Relaxed structures: amorphous Bi50Ti30Pb20 oxide

A learned potential made each cell by melting and quenching, and DFT then relaxed it at 0 K.

A cell of the glass, with its volume free (Bi20O62Pb8Ti12), relaxed in r2SCAN+rVV10:
102
Lattice="11.8386 0 0 0 11.8386 0 0 0 11.8386" pbc="T T T"
O 9.992 2.837 0.073
O 3.048 7.341 0.097
Bi 5.363 1.352 0.344
Bi 5.002 6.578 0.257
O 10.391 9.306 0.331
O 3.453 0.415 0.421
O 6.183 11.2 0.398
Bi 0.855 6.478 0.479
Ti 1.61 0.364 0.666
O 10.341 5.814 0.662
Ti 9.475 1.081 0.758
O 11.177 0.486 0.949
Bi 8.845 4.323 1.01
O 4.971 8.868 1.479
O 1.741 4.945 1.642
O 8.9 11.154 1.702
O 8.613 2.063 2.072
O 3.895 3.281 2.162
O 4.251 6.033 2.25
Bi 10.977 10.637 2.429
O 1.445 0.449 2.586
O 5.33 0.998 2.582
Bi 9.644 7.486 2.62
O 0.024 7.071 2.669
Bi 3.359 8.171 2.756
Pb 5.896 10.538 2.881
Ti 3.051 4.799 2.952
O 7.501 8.383 3.464
O 3.523 10.47 3.481
Ti 4.655 2.376 3.576
Bi 11.356 2.125 3.689
O 10.394 0.16 3.974
O 1.221 3.908 4.035
O 10.187 9.123 4.012
Pb 7.99 1.462 4.093
O 6.303 2.981 4.102
O 9.564 5.98 4.052
O 2.436 6.358 4.085
Ti 2.448 11.754 4.064
O 4.796 7.849 4.311
Bi 0.337 5.864 4.48
O 3.812 4.01 4.617
O 3.438 1.355 4.668
Ti 6.544 8.09 4.894
O 9.739 2.889 4.98
O 1.356 10.951 5.309
O 0.566 1.605 5.416
Bi 8.954 10.253 5.351
O 6.113 9.888 5.545
O 6.844 6.392 5.657
Pb 0.884 8.795 5.7
Bi 2.217 3.217 5.945
Bi 3.76 6.353 6.02
Pb 6.15 4.069 6.113
Bi 8.985 6.342 6.2
O 8.224 8.44 6.192
O 1.836 5.371 6.492
O 2.89 8.16 6.568
O 10.596 10.211 6.729
Ti 9.914 3.002 6.894
Bi 0.114 0.106 7.019
O 5.608 0.818 6.979
O 8.421 4.197 6.977
Ti 5.628 10.858 7.041
O 10.052 1.186 7.136
O 11.409 4.007 7.218
O 4.288 3.261 7.432
O 11.136 7.393 7.397
O 0.896 9.611 7.821
O 4.153 10.449 7.982
O 7.053 10.583 8.169
O 4.184 5.96 8.344
Bi 3.897 1.326 8.399
Bi 0.432 5.755 8.36
Ti 10.865 9.04 8.359
Bi 7.019 8.358 8.541
O 8.113 6.321 8.659
Pb 2.806 8.767 8.664
Pb 7.582 0.997 8.862
O 9.179 2.943 8.922
O 6.387 3.925 8.941
Ti 8.097 4.448 9.03
O 9.108 8.792 8.97
Ti 4.511 4.397 9.071
O 3.041 3.163 9.523
O 10.442 5.273 9.483
O 11.002 10.62 9.609
O 5.359 1.116 9.903
O 11.667 8.11 9.975
Pb 11.292 2.97 10.084
Bi 9.449 6.806 10.525
O 6.433 8.62 10.607
O 1.043 4.817 10.835
O 8.111 4.953 10.933
O 4.494 4.804 10.953
Ti 11.665 9.71 10.969
O 8.559 0.493 11.07
Pb 4.476 9.879 11.333
O 1.204 1.784 11.526
Bi 2.61 3.546 11.612
Bi 8.146 10.267 11.645
O 1.292 10.503 11.806

A cell of the glass, with its volume free (Bi20O62Pb8Ti12), relaxed in r2SCAN+rVV10:
102
Lattice="11.9411 0 0 0 11.9411 0 0 0 11.9411" pbc="T T T"
O 7.227 11.664 0.088
Bi 0.685 1.18 0.281
O 9.593 7.814 0.306
Ti 8.544 0.834 0.383
O 1.856 7.987 0.534
Pb 6.306 9.507 0.63
Ti 2.41 9.81 0.741
Bi 10.692 9.945 0.665
O 3.936 10.749 0.947
O 0.831 10.744 1.101
O 1.912 2.65 1.281
Bi 4.191 3.074 1.391
O 7.221 7.173 1.437
O 3.429 4.969 1.812
O 11.933 6.107 1.77
O 8.865 1.294 2.218
Ti 1.036 7.524 2.194
O 8.116 9.794 2.29
O 11.814 1.613 2.367
O 6.205 3.445 2.38
Bi 9.136 7.517 2.426
O 8.853 5.316 2.488
O 11.723 8.79 2.63
O 2.346 9.304 2.719
Bi 10.848 4.317 2.821
Pb 4.313 11.695 3.049
O 2.022 0.046 3.054
O 5.38 9.367 3.06
Ti 1.616 1.93 3.282
O 3.487 2.378 3.332
Ti 0.927 10.465 3.268
Ti 10.268 1.076 3.37
Bi 6.837 5.163 3.381
O 11.063 11.27 3.381
O 1.097 3.819 3.728
Ti 7.044 9.613 3.716
O 1.776 6.853 3.756
Bi 2.892 5.005 3.99
Pb 6.986 1.851 4.153
O 10.493 2.628 4.313
O 7.705 8.049 4.415
Bi 3.858 8.547 4.584
O 7.962 3.863 4.741
O 10.888 5.274 4.774
O 6.962 11.026 4.828
O 9.159 0.541 4.949
O 0.843 10.028 5.046
O 3.785 10.618 5.045
O 1.253 1.596 5.056
O 5.208 4.165 5.206
Pb 10.456 10.157 5.296
Bi -0.001 6.788 5.798
Bi 0.18 3.277 5.904
O 1.629 5.149 6.038
O 5.574 8.668 6.119
Pb 3.733 2.093 6.268
O 9.587 7.311 6.253
Ti 7.884 7.764 6.267
O 5.831 1.267 6.51
Bi 8.812 4.568 6.591
O 7.029 6.163 6.574
Ti 9.407 0.894 6.716
O 2.751 8.588 6.681
Ti 5.534 4.858 6.782
Bi 2.241 10.722 6.783
Bi 6.262 11.009 6.83
O 4.229 6.199 6.945
O 10.867 11.755 6.961
O 9.786 2.589 7.21
O 7.797 9.179 7.458
O 7.03 3.834 7.607
O 11.616 5.838 7.7
O 8.058 0.301 7.771
O 1.677 2.996 7.755
O 4.342 3.773 7.848
Bi 4.506 8.185 7.893
Bi 2.485 4.979 8.097
O 4.055 10.393 8.233
O 0.746 9.926 8.258
O 3.501 1.06 8.557
Pb 6.376 2.021 8.613
Bi 11.312 11.226 9.144
Ti 10.717 6.001 9.282
Ti 2.156 2.012 9.396
O 0.551 1.087 9.495
O 9.648 4.554 9.525
O 9.483 7.305 9.461
Pb 8.601 9.351 9.519
Pb 1.321 8.32 9.922
Bi 10.161 2.586 10.015
O 2.299 3.699 10.233
Bi 4.038 11.507 10.23
O 0.096 5.99 10.495
O 7 8.209 10.538
O 11.561 9.541 10.707
O 2.571 10.034 10.783
O 2.736 1.089 11.037
O 8.431 2.289 11.211
Bi 8.054 6.588 11.399
O 11.557 3.162 11.603
O 10.138 0.08 11.767
Bi 1.2 4.677 11.902

A cell of the glass, with its volume free (Bi20O62Pb8Ti12), relaxed in r2SCAN+rVV10:
102
Lattice="11.9294 0 0 0 11.9294 0 0 0 11.9294" pbc="T T T"
Pb 4.341 5.184 0.176
O 6.634 5.885 0.231
Pb 0.202 10.909 0.227
O 7.478 2.886 0.34
Ti 9.726 7.596 0.397
O 0.205 2.278 0.505
O 9.652 0.157 0.732
O 9.519 5.522 0.8
O 5.453 1.548 1.014
O 4.417 7.811 1.014
O 1.77 9.049 1.037
O 11.402 7.333 1.364
O 8.46 8.021 1.545
Bi 9.765 2.226 1.559
Bi 11.515 5.167 1.631
O 2.423 4.374 1.697
O 1.661 11.892 1.795
Ti 6.382 2.79 2.023
O 5.447 4.319 2.149
Bi 7.668 5.64 2.092
Pb 1.516 2.328 2.339
O 11.463 10.003 2.293
O 3.909 10.255 2.268
Ti 0.59 8.489 2.354
Ti 3.518 8.384 2.461
O 2.097 7.01 2.648
O 8.094 3.515 2.686
Pb 9.349 10.747 2.805
Bi 5.599 11.643 2.821
O 11.332 3.162 2.987
Ti 2.507 11.2 3.208
O 9.453 1.046 3.281
Bi 3.037 5.294 3.464
O 10.377 5.584 3.503
O 3.804 0.543 3.64
O 6.411 1.688 3.6
O 1.935 9.447 3.675
O 4.506 7.723 3.813
O 11.877 8.115 4.171
O 1.31 4.651 4.642
Bi 9.762 7.289 4.64
O 5.509 10.463 4.651
Bi 8.183 2.132 4.816
Ti 0.381 9.845 4.945
O 10.543 10.458 4.942
O 1.431 11.61 4.855
Bi 11.248 4.04 4.995
Bi 6.286 8.314 5.013
O 7.854 6.268 5.247
O 8.003 11.914 5.381
Bi 2.15 1.5 5.774
O 10.98 6.27 6.035
Pb 1.47 6.897 6.169
O 0.23 2.158 6.435
Bi 6.069 11.554 6.409
O 0.705 9.187 6.528
O 6.805 2.204 6.713
O 5.342 7.356 6.672
O 7.07 9.693 6.744
Bi 9.264 10.705 6.732
O 9.489 2.252 6.984
Pb 7.328 5.905 7.361
O 2.838 0.7 7.559
O 9.117 7.355 7.613
Ti 11.044 1.68 7.915
O 0.529 5.525 7.869
Ti 10.569 6.156 7.933
O 10.894 11.859 7.859
Ti 7.968 1.97 8.07
O 4.006 9.645 8.141
O 7.905 0.134 8.201
Ti 4.446 7.912 8.218
Pb 1.902 10.717 8.33
O 9.549 4.74 8.4
O 2.884 6.968 8.392
O 0.312 2.044 9.293
Bi 3.583 2.583 9.338
O 11.14 7.158 9.373
O 7.141 2.846 9.506
Bi 9.549 8.707 9.472
O 9.619 2.007 9.592
Bi 5.996 10.87 9.646
Bi 1.281 6.108 9.747
O 5.551 7.677 9.653
O 4.81 0.888 10.146
O 2.128 4.171 10.163
Bi 9.274 4.065 10.442
O 7.793 9.834 10.386
Bi 9.177 11.839 10.563
O 8.65 7.229 10.73
O 2.301 10.829 10.66
Ti 0.771 2.916 10.785
O 11.453 4.404 10.824
O 7.164 0.408 10.921
O 2.427 1.82 10.945
O 4.903 3.383 10.857
Ti 6.316 2.147 11.062
Pb 3.129 8.725 11.129
O 4.961 10.179 11.375
O 10.388 9.114 11.511
Bi 6.595 8.034 11.59
Bi 3.578 0.144 11.867

A cell of the glass, with its volume free (Bi20O62Pb8Ti12), relaxed in r2SCAN+rVV10:
102
Lattice="11.8893 0 0 0 11.8893 0 0 0 11.8893" pbc="T T T"
O 10.98 1.184 0.143
Bi 6.746 6.971 0.342
O 9.65 8.269 0.328
O 8.518 11.08 0.359
O 1.579 10.95 0.45
O 3.746 7.544 0.727
Ti 2.624 9.457 0.746
O 6.797 3.795 0.76
Ti 11.479 8.505 0.844
Bi 8.67 2.235 0.958
Bi 2.477 5.767 1.049
O 4.887 1.775 1.123
O 4.25 4.587 1.099
O 7.089 9.028 1.087
O 9.814 4.045 1.213
O 1.391 1.943 1.252
Ti 8.862 9.632 1.533
O 10.804 10.068 1.658
O 11.329 6.791 1.83
O 1.36 8.517 1.759
O 3.898 10.176 1.792
Bi 11.653 0.194 1.984
Bi 3.13 0.793 2.008
Pb 6.294 11.602 2.207
Bi 5.428 3.303 2.522
O 9.964 1.41 2.739
O 7.328 1.862 2.768
Pb 9.429 5.762 2.767
O 8.874 8.176 2.954
O 8.298 10.623 3.112
O 3.224 2.657 3.205
O 2.34 6.111 3.222
Pb 4.177 8.537 3.397
Bi 0.574 7.113 3.71
O 4.818 0.487 3.824
Pb 0.008 3.182 4.007
O 1.713 0.612 4.108
O 11.153 5.41 4.22
Ti 7.89 9.051 4.212
O 6.03 9.931 4.301
Bi 8.556 1.24 4.476
O 3.258 10.125 4.821
Ti 3.09 2.119 4.948
O 7.136 7.465 4.942
Pb 5.442 6.008 4.987
Ti 4.923 11.151 5.183
O 0.372 10.174 5.283
O 10.367 2.166 5.405
O 7.514 2.904 5.449
Ti 1.88 11.285 5.416
O 4.554 3.104 5.564
O 9.074 9.178 5.605
O 1.674 2.885 5.725
O 4.068 7.503 5.879
O 3.472 0.538 6.042
Bi 9.256 7.066 6.073
O 6.142 0.098 6.397
Ti 6.099 3.246 6.473
O 11.4 7.505 6.471
Bi 10.794 0.367 6.741
Ti 0.122 9.163 6.826
O 6.254 5.032 6.871
O 1.132 0.09 7.055
O 4.608 10.145 7.13
Ti 3.676 8.595 7.23
O 1.857 9.02 7.486
Bi 7.57 10.466 7.65
O 8.826 0.279 7.905
Bi 10.789 4.223 8.026
O 8.525 7.379 8.009
Bi 4.718 0.379 8.051
O 11.372 1.94 8.091
Bi 1.651 2.094 8.06
O 5.936 2.274 8.059
O 10.982 9.914 8.066
O 0.949 4.141 8.396
Pb 1.448 6.36 8.564
O 4.165 7.666 8.708
Bi 8.104 2.534 8.872
Bi 6.626 6.251 8.948
O 6.25 11.295 9.106
O 11.12 6.107 9.207
O 7.007 4.219 9.709
Bi 9.721 8.073 9.794
O 8.207 9.788 9.784
O 9.99 3.627 9.941
Pb 1.241 10.499 10.009
O 1.481 1.449 10.203
Pb 9.718 11.712 10.366
O 2.534 6.384 10.539
O 8.017 1.361 10.553
O 8.155 6.654 10.602
Ti 3.913 7.555 10.621
O 5.864 8.268 10.74
O 5.256 5.9 10.783
O 3.123 9.294 10.779
O 0.176 8.672 11.057
Bi 6.559 10.317 11.124
Bi 5.3 3.734 11.152
Bi 10.614 5.148 11.358
O 0.521 4.043 11.472
Ti 0.599 2.232 11.561

A cell of the glass, with its volume free (Bi20O62Pb8Ti12), relaxed in r2SCAN+rVV10:
102
Lattice="11.7479 0 0 0 11.7479 0 0 0 11.7479" pbc="T T T"
O 5.947 5.109 0.058
O 6.534 10.89 0.101
Ti 5.843 3.217 0.257
O 7.662 2.635 0.642
O 10.623 9.486 0.622
Bi 9.352 11.398 0.564
O 6.88 8.079 0.689
O 10.314 2.77 0.804
O 11.236 6.292 1.102
O 3.918 11.219 1.188
Ti 5.45 6.938 1.338
O 1.976 8.065 1.356
O 3.916 5.783 1.574
Pb 9.351 7.701 1.605
O 11.14 0.128 1.831
Bi 1.697 5.981 1.787
Bi 0.206 2.083 1.864
O 5.314 3.166 1.925
Bi 0.624 9.95 1.893
O 8.523 10.209 2.126
Bi 8.757 3.463 2.431
Bi 6.377 10.365 2.383
O 5.846 0.708 2.505
O 4.749 8.217 2.475
Bi 3.8 1.239 2.558
O 6.482 6.094 2.761
O 8.338 1.548 3.249
O 10.974 8.515 3.183
O 10.794 2.856 3.468
Pb 4.919 4.61 3.608
Bi 3.098 8.592 3.777
O 2.757 11.479 3.825
O 1.805 6.883 3.906
Ti 6.717 1.344 4.218
O 6.904 3.514 4.199
O 6.966 11.23 4.444
O 4.696 1.809 4.491
Bi 6.78 7.493 4.463
Pb 9.831 10.138 4.466
Bi 11.157 6.841 4.659
O 0.043 11.489 4.757
Pb 9.995 1.615 5.145
O 8.942 7.355 5.063
O 4.538 7.991 5.236
Ti 1.712 11.627 5.303
O 6.212 5.89 5.73
O 9.338 4.014 5.774
O 11.091 8.557 5.945
O 1.945 1.561 6.064
O 7.043 1.627 6.07
Bi 7.306 3.908 6.246
Bi 3.902 2.413 6.406
O 2.084 10.342 6.572
Pb 6.44 10.74 6.693
O 11.179 2.591 6.832
O 2.172 3.95 6.76
O 11.078 6.014 6.924
O 8.772 10.105 6.914
O 6.829 8.247 6.962
O 4.128 0.392 7.221
Bi 4.97 7.338 7.21
Bi 9.19 7.977 7.194
Ti 10.471 4.359 7.361
Pb 0.916 8.531 7.64
Ti 1.001 2.439 7.705
O 4.307 9.382 7.891
Ti 3.26 10.785 8.113
O 9.138 4.455 8.535
Bi 2.122 5.105 8.541
O 0.89 0.909 8.645
O 10.723 9.353 8.553
Bi 9.448 11.322 8.601
O 0.21 3.935 8.71
Pb 5.987 1.749 8.791
O 7.304 0.037 8.872
O 2.66 2.956 9.027
O 1.787 10.149 9.17
O 4.24 5.34 9.307
O 3.386 0.284 9.879
O 6.947 3.39 10.031
Pb 7.312 5.634 9.959
O 8.853 10.068 10.341
Ti 1.143 11.615 10.277
O 0.377 7.945 10.355
Ti 10.661 9.037 10.433
O 4.539 9.808 10.55
O 11.129 11.236 10.483
Ti 3.117 2.096 10.564
O 9.568 7.531 10.632
Bi 6.686 9.12 10.585
Bi 9.003 2.903 10.669
Bi 11.014 5.903 10.807
Bi 2.567 8.507 10.971
O 5.116 1.549 11.11
Ti 3.987 5.471 11.11
O 2.161 5.836 11.151
O 9.018 4.91 11.29
O 4.63 7.255 11.328
O 1.583 1.496 11.353
Ti 4.718 11.407 11.385
O 3.812 3.559 11.479
O 1.59 10.382 11.714

A cell of the glass, with its volume free (Bi20O62Pb8Ti12), relaxed in r2SCAN+rVV10:
102
Lattice="11.7531 0 0 0 11.7531 0 0 0 11.7531" pbc="T T T"
O 7.059 8.261 0.03
O 3.433 2.475 0.062
O 8.628 2.869 0.115
O 7.086 5.813 0.643
O 4.158 8.151 0.555
Ti 5.263 6.606 0.703
Pb 8.649 0.615 0.814
O 11.663 7.402 0.849
O 9.896 9.632 0.807
Pb 5.176 1.358 0.933
O 1.402 4.541 1.041
O 4.221 5.25 0.961
Bi 10.944 5.285 1.029
O 0.625 10.188 1.018
O 0.983 1.663 1.16
Ti 2.152 2.903 1.487
O 4.591 10.827 1.46
Bi 7.264 3.802 1.601
Ti 11.277 8.928 1.777
Bi 7.882 7.876 1.888
Bi 2.125 11.472 2.204
Pb 2.252 6.261 2.391
O 8.945 4.737 2.53
O 5.926 7.165 2.523
O 3.577 1.925 2.557
O 8.008 1.935 2.841
O 7.118 9.759 2.811
O 11.652 5.82 2.995
O 2.355 9.525 3.212
Bi 4.854 9.456 3.293
O 10.687 2.323 3.548
O 1.763 3.21 3.465
O 11.104 8.93 3.573
O 5.633 3.254 3.693
O 1.032 0.289 3.951
Bi 6.322 0.976 4.043
Ti 3.86 3.279 3.957
O 3.567 5.131 3.955
Ti 0.549 2.06 4.238
Bi 9.031 3.359 4.308
O 4.644 11.143 4.697
Bi 10.845 6.602 4.752
Bi 8.194 9.511 4.917
Pb 1.124 9.535 4.978
Bi 5.915 6.611 5.103
O 1.17 7.117 5.153
O 6.171 8.737 5.229
O 10.711 4.543 5.342
O 8.171 6.746 5.43
O 7.759 11.53 5.385
O 3.757 2.811 5.726
O 6.685 1.963 5.87
Bi 2.482 5.602 5.95
O 0.592 2.318 6.055
O 3.926 7.175 6.179
O 9.389 2.134 6.427
Ti 8.019 1.074 6.946
Pb 4.557 10.529 6.864
Pb 5.703 3.59 7.057
O 8.491 8.894 7.081
Bi 10.873 3.616 7.277
O 6.37 6.504 7.348
Ti 8.19 7.038 7.276
Bi 2.437 2.201 7.527
O 0.832 5.323 7.62
O 2.818 0.101 7.728
O 9.692 6.062 7.788
O 9.061 11.585 7.89
O 6.26 11.714 7.948
Pb 11.315 11.177 8.001
O 3.59 5.249 8.254
O 7.405 2.253 8.425
Bi 4.5 7.156 8.474
O 4.554 2.363 8.667
O 0.353 1.405 8.801
Bi 7.964 10.089 8.989
Ti 1.585 5.324 9.235
O 8.074 7.609 9.242
Ti 6.094 1.059 9.483
O 9.815 2.977 9.482
Bi 10.479 7.078 9.582
O 2.001 3.582 9.692
O 7.639 4.857 9.701
O 2.348 7.027 9.653
O 9.963 9.874 9.752
Ti 8.069 3.166 10.031
Pb 2.541 0.054 10.056
O 0.72 10.033 10.134
O 0.023 5.423 10.242
O 3.482 9.696 10.165
O 7.466 0.244 10.442
Bi 4.271 3.853 10.357
O 5.529 6.496 10.453
O 4.797 0.273 10.569
Bi 11.573 2.431 10.589
Ti 7.501 6.486 10.61
O 6.222 2.684 10.701
O 10.677 0.47 11.197
O 9.338 6.443 11.249
Bi 2.104 8.445 11.208
Ti 10.995 10.463 11.176
Bi 5.312 9.857 11.407
